Relaxed point defects in In2Si2O7 (C2/m)

Each is one defect in a periodic cell, named by the atoms that it adds and removes. Nearby atoms may have rearranged, and its site needn't be the most stable one. Unless it was free, the lattice is the bulk crystal's, which may come from another functional.

One interstitial H atom (HIn16O56Si16, charge +1), loosely relaxed in r2SCAN:
89
Lattice="4.5514 0 9.1902 6.6501 8.6343 0.0054 -6.6501 8.6343 -0.0054" pbc="T T T"
In 3.32 10.286 0.009
In 0.04 11.3 0.001
O 1.319 16 0.921
O -1.986 5.682 0.994
O 4.702 5.682 0.991
O 1.344 7.281 1.005
O 1.342 9.977 1.008
O -1.958 11.62 0.999
O 4.653 11.624 0.991
O 1.233 1.456 1.276
O 0.434 4.341 1.26
O 3.775 8.624 1.29
O -2.938 8.671 1.294
O 0.471 12.969 1.285
Si -2.278 4.335 1.877
Si 1.024 8.628 1.874
Si -2.26 12.978 1.863
Si 1 17.182 1.963
H 1.163 2.094 2.18
O 2.816 4.37 2.217
O -0.547 8.622 2.241
O 2.827 12.982 2.336
O 6.109 8.53 2.378
Si 1.27 4.36 2.646
Si -2.094 8.631 2.695
Si 4.532 8.599 2.722
Si 1.257 12.969 2.705
O 1.019 2.861 3.35
O -1.436 4.299 3.274
O -4.799 8.598 3.32
O 1.815 8.627 3.291
O -1.489 12.964 3.289
O 0.962 5.6 3.635
O -2.381 7.282 3.579
O 4.218 7.264 3.598
O -2.379 9.976 3.583
O 4.257 9.966 3.573
O 0.948 11.623 3.577
O 0.936 14.323 3.565
In 2.321 1.638 4.633
In -1.058 5.968 4.603
In 5.598 5.984 4.602
In 2.261 6.979 4.607
In 2.26 10.296 4.576
In -1.038 11.303 4.571
In 5.561 11.274 4.601
In 2.283 15.578 4.622
O 3.613 2.987 5.587
O 3.612 5.681 5.597
O 0.277 7.291 5.601
O 6.943 7.292 5.596
O 0.277 9.991 5.588
O 6.965 9.999 5.557
O 3.605 11.585 5.591
O 3.593 14.261 5.605
O 6.062 4.307 5.901
O 9.358 8.621 5.913
O 2.681 8.65 5.896
O 6.068 12.927 5.869
Si 3.309 4.337 6.46
Si -0.015 8.648 6.468
Si 6.652 8.651 6.455
Si 3.306 12.915 6.49
O 5.081 8.667 6.813
O 1.761 4.314 6.887
O -1.573 8.642 6.879
O 1.762 12.854 6.956
Si 6.841 4.286 7.325
Si 10.177 8.623 7.312
Si 3.539 8.655 7.272
Si 6.851 12.945 7.297
O 4.131 4.354 7.858
O 7.429 8.646 7.88
O 0.769 8.671 7.897
O 4.156 12.938 7.871
O 3.23 1.33 8.198
O 6.563 5.643 8.19
O -0.092 5.665 8.165
O 3.234 7.32 8.166
O 3.262 9.996 8.165
O -0.136 11.573 8.226
O 6.562 11.6 8.177
O 3.222 15.908 8.165
In 4.494 2.711 9.121
In 1.326 10.32 9.13
In 4.559 6.011 9.162
In 1.246 6.99 9.154
In 7.889 6.97 9.176
In 4.565 14.606 9.156

One interstitial H atom (HIn16O56Si16, charge -1), loosely relaxed in r2SCAN:
89
Lattice="4.5514 0 9.1902 6.6501 8.6343 0.0054 -6.6501 8.6343 -0.0054" pbc="T T T"
In 0.014 2.588 0.004
In -3.301 6.967 0.035
In -3.328 10.3 0.029
In 3.33 10.293 0.006
In 0.033 14.75 0.037
H 6.561 8.369 0.533
O -1.978 5.622 0.993
O 4.679 5.714 1.033
O 1.342 7.304 0.998
O 1.334 9.983 0.993
O 4.678 11.572 1.018
O -1.999 11.656 0.987
O 1.395 1.398 1.088
O -2.75 8.651 1.232
O 1.552 15.708 1.243
O 0.439 4.304 1.291
O 3.897 8.64 1.306
O 0.423 12.979 1.305
Si 0.909 17.194 1.768
Si -2.289 4.287 1.881
Si 1.044 8.645 1.893
Si -2.285 12.992 1.882
O 2.8 4.373 2.287
O 2.799 12.89 2.288
O -0.481 8.64 2.384
Si 1.241 4.339 2.702
Si -2.069 8.645 2.696
O 6.195 8.62 2.741
Si 1.239 12.939 2.707
Si 4.581 8.634 2.788
O -4.727 8.644 3.167
O -1.492 4.309 3.293
O 1.891 8.645 3.279
O -1.498 12.966 3.301
O 0.943 3.023 3.612
O 0.924 5.695 3.564
O -2.362 7.29 3.558
O 4.204 7.271 3.623
O -2.365 9.998 3.56
O 4.215 10.001 3.621
O 0.923 11.575 3.565
O 0.945 14.235 3.649
In 2.26 1.636 4.497
In 2.264 15.645 4.493
In -1.066 5.982 4.586
In 5.597 5.993 4.602
In 2.261 6.976 4.611
In 2.264 10.309 4.617
In -1.062 11.298 4.591
In 5.597 11.285 4.599
O 3.584 14.303 5.548
O 3.581 2.97 5.569
O 3.603 5.659 5.624
O 0.279 7.294 5.596
O 6.933 7.293 5.605
O 0.268 9.981 5.611
O 6.938 9.997 5.607
O 3.609 11.621 5.632
O 9.333 8.647 5.846
O 6.033 4.318 5.903
O 2.679 8.642 5.925
O 6.034 12.961 5.894
Si 3.301 4.296 6.48
Si -0.035 8.63 6.488
Si 6.637 8.645 6.469
Si 3.312 12.993 6.485
O 5.067 8.648 6.849
O 1.746 4.334 6.904
O -1.605 8.613 6.855
O 1.754 12.944 6.904
Si 6.845 4.311 7.309
Si 3.524 8.646 7.314
Si 10.127 8.616 7.264
Si 6.834 12.98 7.308
O 4.116 4.273 7.888
O 0.746 8.63 7.912
O 7.41 8.646 7.901
O 4.127 13.03 7.892
O 3.135 15.852 8.041
O 3.184 1.345 8.122
O -0.104 5.71 8.149
O 6.547 5.652 8.198
O 3.245 7.293 8.191
O 3.236 9.995 8.189
O -0.102 11.592 8.169
O 6.545 11.64 8.204
In 4.562 5.95 9.183
In 7.892 6.987 9.189
In 4.549 11.35 9.181
